Relaxed point defects in La2W2O9 (P-1)

Each is one defect in a periodic cell, named by the atoms that it adds and removes. Nearby atoms may have rearranged, and its site needn't be the most stable one. Unless it was free, the lattice is the bulk crystal's, which may come from another functional.

One interstitial He atom (HeLa12O54W12), relaxed in r2SCAN with the lattice free:
79
Lattice="-6.416 7.2525 -0.0482 -7.8894 -2.4303 -6.8677 -22.6277 -9.7945 -6.8684" pbc="T T T"
O -31.425 -8.57 -13.101
W -32.362 -7.048 -12.382
La -31.988 -3.246 -11.991
La -29.164 -8.584 -11.902
O -33.188 -5.41 -11.899
O -26.628 -8.122 -11.741
O -30.907 -6.682 -11.378
O -23.916 -6.755 -11.232
O -27.271 -3.281 -10.893
O -28.505 -5.618 -10.402
O -21.479 -5.54 -10.393
O -23.985 -9.203 -10.232
O -31.677 -4.234 -9.752
O -24.606 -4.155 -9.77
O -21.61 -8.024 -9.278
O -20.99 -0.725 -9.283
O -25.917 -6.61 -8.889
O -18.858 -6.578 -8.873
La -23.36 -6.135 -8.753
W -23.76 -2.708 -8.757
W -16.73 -2.636 -8.778
O -25.763 -2.064 -8.79
O -18.721 -2.018 -8.755
W -24.39 -10.038 -8.712
La -16.319 -6.062 -8.716
La -26.946 -4.256 -8.664
La -19.888 -4.207 -8.649
O -29.374 -3.83 -8.463
O -22.314 -3.735 -8.471
O -15.281 -3.666 -8.498
W -20.157 -7.674 -8.261
W -19.538 -0.365 -8.275
O -16.532 -1.296 -7.553
O -20.466 1.16 -7.554
O -24.188 -8.717 -7.48
O -21.097 -6.148 -7.545
O -23.585 -1.429 -7.479
O -24.682 -4.113 -7.286
O -17.614 -4.095 -7.255
O -17.005 3.24 -7.267
O -19.964 -8.181 -6.489
O -19.321 -0.878 -6.504
O -12.233 -0.855 -6.504
O -20.409 -3.602 -6.291
O -13.348 -3.495 -6.288
O -12.747 3.737 -6.306
O -16.479 -6.111 -6.193
He -15.62 -3.003 -6.247
O -15.853 1.204 -6.228
W -17.435 -4.607 -5.466
W -16.794 2.719 -5.503
O -21.671 -1.28 -5.327
O -14.596 -1.157 -5.297
O -7.576 -1.176 -5.286
La -17.049 -0.734 -5.125
La -9.999 -0.712 -5.131
O -18.217 -2.937 -5.014
O -11.186 -2.892 -4.954
W -20.226 -2.305 -5.032
W -13.164 -2.216 -5.01
La -20.643 1.108 -5.016
La -13.588 1.206 -5.018
W -12.554 5.036 -5.048
O -18.09 1.619 -4.891
O -11.031 1.655 -4.892
O -15.337 3.078 -4.495
O -12.313 -0.774 -4.012
O -5.278 -0.769 -4.007
O -12.945 4.156 -3.547
O -15.488 0.618 -3.383
O -8.454 0.663 -3.415
O -9.686 -1.67 -2.882
O -6.031 1.714 -2.417
O -10.358 3.149 -2.046
O -3.753 0.442 -1.899
La -7.787 3.571 -1.883
La -4.956 -1.73 -1.766
W -4.575 2.079 -1.406
O -5.527 3.587 -0.679
